Relaxed structures: I4/mmm In(101) on P63/mmc Ru(10-10)

8 cells of In(101) on 7 of Ru(10-10), with [15-1] along [1-21-6]; the film is strained by +4.8% and +0.9% in the plane and −4.7% along its normal. The learned potential PET-MAD placed the film on the substrate, for up to three pairs of terminations. DFT then relaxed up to 6 Å on each side of the interface, with the rest of the substrate held and the rest of the film rigid, and the same atoms of each slab alone.

The interface (In40Ru70), relaxed in r2SCAN+rVV10:
110
Lattice="2.6992 8.5338 0 -8.0975 4.2669 0 0 0 35.84" pbc="T T F"
Ru -5.397 3.196 6.807
Ru -2.698 3.196 6.807
Ru 0.001 3.196 6.807
Ru -5.397 7.463 6.807
Ru -2.698 7.463 6.807
Ru 0.001 7.463 6.807
Ru -5.397 11.73 6.807
Ru -1.348 1.063 7.469
Ru -6.746 5.33 7.469
Ru -4.047 5.33 7.469
Ru -1.348 5.33 7.469
Ru 1.352 5.33 7.469
Ru -4.047 9.597 7.469
Ru -1.348 9.597 7.469
Ru -4.05 3.199 8.993
Ru -1.35 3.199 8.993
Ru -6.749 7.466 8.993
Ru -4.05 7.466 8.993
Ru -1.35 7.466 8.993
Ru 1.349 7.466 8.993
Ru -4.05 11.732 8.993
Ru 0 1.065 9.762
Ru -5.399 5.332 9.762
Ru -2.699 5.332 9.762
Ru 0 5.332 9.762
Ru -5.399 9.598 9.762
Ru -2.699 9.598 9.762
Ru 0 9.598 9.762
Ru -5.399 3.2 11.347
Ru -2.7 3.2 11.347
Ru -0.001 3.2 11.347
Ru -5.399 7.466 11.347
Ru -2.7 7.466 11.347
Ru -0.001 7.466 11.347
Ru -5.399 11.733 11.347
Ru -1.347 1.06 12.112
Ru -6.749 5.335 12.114
Ru -4.053 5.336 12.097
Ru -1.346 5.329 12.096
Ru 1.352 5.332 12.114
Ru -4.052 9.608 12.113
Ru -1.351 9.602 12.091
Ru -4.054 3.2 13.669
Ru -1.334 3.196 13.682
Ru -6.746 7.469 13.722
Ru -4.069 7.474 13.682
Ru -1.346 7.468 13.661
Ru 1.351 7.46 13.716
Ru -4.051 11.74 13.72
Ru -2.7 5.333 14.406
Ru -2.688 9.602 14.445
Ru -0.011 9.602 14.439
Ru 0.008 1.07 14.48
Ru -5.398 5.334 14.468
Ru -0.007 5.332 14.461
Ru -5.405 9.598 14.487
Ru -2.692 3.195 15.87
Ru -2.697 7.474 15.852
Ru -0.034 7.476 15.932
Ru -5.365 3.181 15.954
Ru 0.02 3.213 15.986
Ru -5.422 7.465 15.984
Ru -5.397 11.73 15.981
Ru -1.362 1.106 16.701
Ru -1.382 5.323 16.713
Ru -4.026 5.355 16.71
Ru -4.032 9.555 16.732
Ru -6.726 5.306 16.771
Ru 1.319 5.37 16.787
Ru -1.346 9.592 16.813
In -3.132 3.295 18.472
In -2.487 7.368 18.46
In 1.017 7.651 18.503
In -3.771 11.615 18.52
In -0.096 1.958 18.908
In -5.348 8.912 19.002
In -0.344 4.925 19.14
In -5.145 5.854 19.091
In -1.097 9.423 20.248
In -1.889 3.262 21.336
In -0.312 0.269 21.398
In -5.015 4.048 21.419
In -2.901 6.852 21.408
In -6.494 7.418 21.43
In -4.056 9.997 21.429
In 0.377 6.512 21.466
In -1.782 1.567 23.954
In 0.243 4.234 23.954
In -3.131 4.767 23.954
In -6.505 5.301 23.954
In -1.107 7.434 23.954
In -4.481 7.968 23.954
In -2.457 10.634 23.954
In -5.83 11.168 23.954
In 0.045 2.254 26.471
In -3.329 2.787 26.471
In -1.305 5.454 26.471
In -4.679 5.987 26.471
In 0.719 8.121 26.471
In -2.655 8.654 26.471
In -6.029 9.187 26.471
In -4.004 11.854 26.471
In -0.149 0.288 29.101
In -1.499 3.488 29.101
In -4.872 4.022 29.101
In 0.526 6.155 29.101
In -2.848 6.689 29.101
In -6.222 7.222 29.101
In -0.824 9.355 29.101
In -4.198 9.889 29.101

The strained slab of I4/mmm In(101) alone (In40), relaxed in r2SCAN+rVV10:
40
Lattice="2.6992 8.5338 0 -8.0975 4.2669 0 0 0 24" pbc="T T F"
In 0.057 2.42 6.916
In -3.317 2.953 6.916
In -1.292 5.62 6.916
In -4.666 6.153 6.916
In 0.732 8.287 6.916
In -2.642 8.82 6.916
In -6.016 9.354 6.916
In -3.991 12.02 6.916
In -0.188 0.389 9.454
In -1.538 3.589 9.454
In -4.912 4.122 9.454
In 0.487 6.256 9.454
In -2.887 6.789 9.454
In -6.261 7.322 9.454
In -0.863 9.456 9.454
In -4.237 9.989 9.454
In -1.732 1.634 11.995
In 0.293 4.301 11.995
In -3.081 4.834 11.995
In -6.455 5.367 11.995
In -1.057 7.501 11.995
In -4.431 8.034 11.995
In -2.407 10.701 11.995
In -5.781 11.234 11.995
In 0.094 2.32 14.512
In -3.28 2.853 14.512
In -1.255 5.52 14.512
In -4.629 6.054 14.512
In 0.769 8.187 14.512
In -2.605 8.72 14.512
In -5.979 9.254 14.512
In -3.954 11.921 14.512
In -0.099 0.355 17.142
In -1.449 3.555 17.142
In -4.823 4.088 17.142
In 0.576 6.222 17.142
In -2.798 6.755 17.142
In -6.172 7.289 17.142
In -0.774 9.422 17.142
In -4.148 9.955 17.142
